Relaxed crystal structures

CrFe14Si (Cmmm), relaxed in r2SCAN:
{"group": "Cmmm", "cell": {"a": 5.877, "b": 7.997, "c": 7.985}, "sites": [["Cr", "2a", 0, 0, 0], ["Fe", "2c", 0.5, 0, 0.5], ["Fe", "2d", 0, 0, 0.5], ["Fe", "4e", 0.25, 0.25, 0], ["Fe", "4f", 0.25, 0.25, 0.5], ["Fe", "8n", 0, 0.2536, 0.2463], ["Fe", "8o", 0.2495, 0, 0.2523], ["Si", "2b", 0.5, 0, 0]]}

MnFe14Ge (Cmmm), relaxed in r2SCAN:
{"group": "Cmmm", "cell": {"a": 5.773, "b": 8.135, "c": 8.116}, "sites": [["Mn", "2a", 0, 0, 0], ["Fe", "2c", 0.5, 0, 0.5], ["Fe", "2d", 0, 0, 0.5], ["Fe", "4e", 0.25, 0.25, 0], ["Fe", "4f", 0.25, 0.25, 0.5], ["Fe", "8n", 0, 0.2489, 0.2478], ["Fe", "8o", 0.2494, 0, 0.2573], ["Ge", "2b", 0.5, 0, 0]]}

VFe14Ge (Cmmm), relaxed in r2SCAN:
{"group": "Cmmm", "cell": {"a": 5.797, "b": 8.104, "c": 8.113}, "sites": [["V", "2a", 0, 0, 0], ["Fe", "2c", 0.5, 0, 0.5], ["Fe", "2d", 0, 0, 0.5], ["Fe", "4e", 0.25, 0.25, 0], ["Fe", "4f", 0.25, 0.25, 0.5], ["Fe", "8n", 0, 0.2523, 0.2496], ["Fe", "8o", 0.2465, 0, 0.2546], ["Ge", "2b", 0.5, 0, 0]]}

MnFe7 (Pmmm), relaxed in r2SCAN:
{"group": "Pmmm", "cell": {"a": 2.907, "b": 4.102, "c": 8.139}, "sites": [["Mn", "1a", 0, 0, 0], ["Fe", "1c", 0, 0, 0.5], ["Fe", "1f", 0.5, 0.5, 0], ["Fe", "1h", 0.5, 0.5, 0.5], ["Fe", "2r", 0, 0.5, 0.2474], ["Fe", "2s", 0.5, 0, 0.2593]]}

TiFe7 (Pmmm), relaxed in r2SCAN:
{"group": "Pmmm", "cell": {"a": 2.973, "b": 4.019, "c": 8.107}, "sites": [["Ti", "1a", 0, 0, 0], ["Fe", "1c", 0, 0, 0.5], ["Fe", "1f", 0.5, 0.5, 0], ["Fe", "1h", 0.5, 0.5, 0.5], ["Fe", "2r", 0, 0.5, 0.2525], ["Fe", "2s", 0.5, 0, 0.2595]]}
